Relaxed point defects in Bi2TeSe2 (R-3m)

Each is one defect in a periodic cell, named by the atoms that it adds and removes. Nearby atoms may have rearranged, and its site needn't be the most stable one. Unless it was free, the lattice is the bulk crystal's, which may come from another functional.

Mn in place of one Bi atom (Bi19MnSe20Te10, charge +4, atomic moments summing to 2.6 μB), relaxed in HSE06:
50
Lattice="-10.5889 3.6681 0 -4.2356 -4.8908 -9.9578 -6.3533 -6.1135 9.9578" pbc="T T T"
Te -4.265 -4.887 -9.926
Bi -12.678 -2.472 -7.754
Bi -8.467 -2.478 -7.802
Se -6.33 -3.729 -6.391
Se -14.849 -3.678 -6.344
Se -10.592 -3.719 -6.31
Se -12.67 0.063 -6.337
Se -12.753 -4.962 -3.598
Se -16.964 -4.916 -3.592
Se -8.491 -4.914 -3.573
Se -10.529 -1.266 -3.573
Se -14.804 -1.216 -3.596
Se -6.355 -1.21 -3.588
Bi -12.711 -2.478 -2.165
Bi -19.055 -6.08 -2.077
Bi -14.868 -6.124 -2.105
Bi -6.379 -6.114 -2.148
Bi -8.485 -2.446 -2.124
Bi -4.226 -2.405 -2.13
Bi -10.588 1.281 -2.099
Bi -10.597 -6.14 -2.047
Te -8.474 -7.333 -0.006
Te -10.586 -3.675 0.034
Te -4.248 0.004 0.02
Te -16.944 -7.306 0.093
Te -12.741 -7.305 0.05
Te -6.212 -3.76 0.091
Te -14.805 -3.515 0.1
Te -12.82 -0.132 0.072
Te -8.494 -0.001 0.082
Mn -14.812 -1.22 1.731
Bi -16.908 -4.88 2.125
Bi -8.454 -4.851 2.107
Bi -12.739 -4.833 2.123
Bi -6.38 -1.287 2.115
Bi -2.086 -1.295 2.079
Bi -10.627 -1.226 2.119
Bi -10.566 -8.506 2.161
Se -6.011 -5.867 3.269
Se -4.24 -2.856 3.256
Se -13.061 -2.222 3.301
Se -14.847 -6.085 3.606
Se -10.576 -6.049 3.623
Se -8.482 -2.454 3.616
Se -8.439 -7.292 6.392
Se -14.865 -3.707 6.418
Se -6.339 -3.681 6.429
Se -10.664 -3.62 6.422
Bi -12.73 -4.929 7.904
Bi -8.47 -4.867 7.95

Mn in place of one Bi atom (Bi19MnSe20Te10, charge +2, atomic moments summing to 2.6 μB), relaxed in HSE06:
50
Lattice="-10.5889 3.6681 0 -4.2356 -4.8908 -9.9578 -6.3533 -6.1135 9.9578" pbc="T T T"
Te -4.251 -4.888 -9.945
Bi -12.674 -2.466 -7.798
Bi -8.467 -2.471 -7.812
Se -14.83 -3.668 -6.372
Se -6.346 -3.679 -6.367
Se -10.571 -3.691 -6.343
Se -12.705 0.032 -6.347
Se -16.965 -4.912 -3.579
Se -12.726 -4.927 -3.564
Se -8.467 -4.924 -3.569
Se -10.551 -1.267 -3.552
Se -14.809 -1.228 -3.573
Se -6.365 -1.206 -3.564
Bi -19.07 -6.09 -2.062
Bi -14.852 -6.127 -2.096
Bi -6.386 -6.135 -2.134
Bi -12.713 -2.477 -2.129
Bi -8.495 -2.447 -2.113
Bi -4.233 -2.408 -2.124
Bi -10.575 1.269 -2.073
Bi -10.596 -6.145 -2.043
Te -12.729 -7.311 0.019
Te -8.471 -7.346 -0.003
Te -10.575 -3.672 0.023
Te -8.495 -0.018 0.038
Te -4.252 0.006 0.011
Te -16.941 -7.303 0.051
Te -6.214 -3.75 0.098
Te -14.817 -3.542 0.112
Te -12.836 -0.085 0.094
Mn -14.82 -1.218 1.771
Bi -16.925 -4.881 2.123
Bi -8.449 -4.853 2.109
Bi -12.735 -4.84 2.11
Bi -6.346 -1.287 2.099
Bi -2.106 -1.272 2.092
Bi -10.626 -1.218 2.098
Bi -10.584 -8.52 2.166
Se -6.035 -5.904 3.282
Se -4.228 -2.799 3.277
Se -13.033 -2.257 3.297
Se -14.834 -6.086 3.598
Se -10.57 -6.059 3.617
Se -8.478 -2.459 3.586
Se -8.446 -7.318 6.403
Se -14.878 -3.707 6.416
Se -6.359 -3.682 6.428
Se -10.649 -3.625 6.418
Bi -12.73 -4.907 7.905
Bi -8.469 -4.877 7.928

Mn in place of one Bi atom (Bi19MnSe20Te10, charge -2, atomic moments summing to 4 μB), relaxed in HSE06:
50
Lattice="-10.5889 3.6681 0 -4.2356 -4.8908 -9.9578 -6.3533 -6.1135 9.9578" pbc="T T T"
Te -4.256 -4.883 -9.943
Bi -12.702 -2.453 -7.843
Bi -8.447 -2.446 -7.85
Se -14.855 -3.689 -6.419
Se -10.588 -3.679 -6.423
Se -6.365 -3.678 -6.421
Se -12.675 0.037 -6.422
Se -16.979 -4.911 -3.53
Se -12.735 -4.915 -3.535
Se -8.477 -4.9 -3.528
Se -14.822 -1.224 -3.55
Se -10.545 -1.226 -3.502
Se -6.326 -1.22 -3.535
Bi -19.107 -6.135 -2.067
Bi -10.628 -6.123 -2.094
Bi -6.381 -6.115 -2.102
Bi -12.704 -2.434 -2.101
Bi -4.229 -2.434 -2.098
Bi -14.866 -6.076 -2.021
Bi -8.422 -2.449 -2.043
Bi -10.62 1.217 -2.015
Te -16.968 -7.34 0.005
Te -12.712 -7.341 -0.004
Te -8.477 -7.345 -0.009
Te -10.572 -3.676 -0.027
Te -6.268 -3.716 0.04
Te -14.804 -3.606 0.004
Te -12.775 -0.057 0.039
Te -8.474 0.001 0.006
Te -4.258 0 0.011
Bi -10.564 -8.541 2.121
Bi -8.413 -4.895 2.077
Bi -16.892 -4.81 2.082
Bi -12.708 -4.841 2.076
Bi -10.644 -1.257 2.069
Bi -6.336 -1.293 2.087
Bi -2.148 -1.285 2.088
Mn -14.836 -1.184 2.075
Se -6.211 -6.025 3.418
Se -4.248 -2.582 3.427
Se -12.842 -2.37 3.386
Se -14.796 -6.07 3.547
Se -10.562 -6.076 3.545
Se -8.483 -2.466 3.543
Se -8.468 -7.34 6.415
Se -14.859 -3.688 6.426
Se -10.612 -3.668 6.417
Se -6.393 -3.698 6.406
Bi -12.722 -4.86 7.892
Bi -8.503 -4.877 7.884
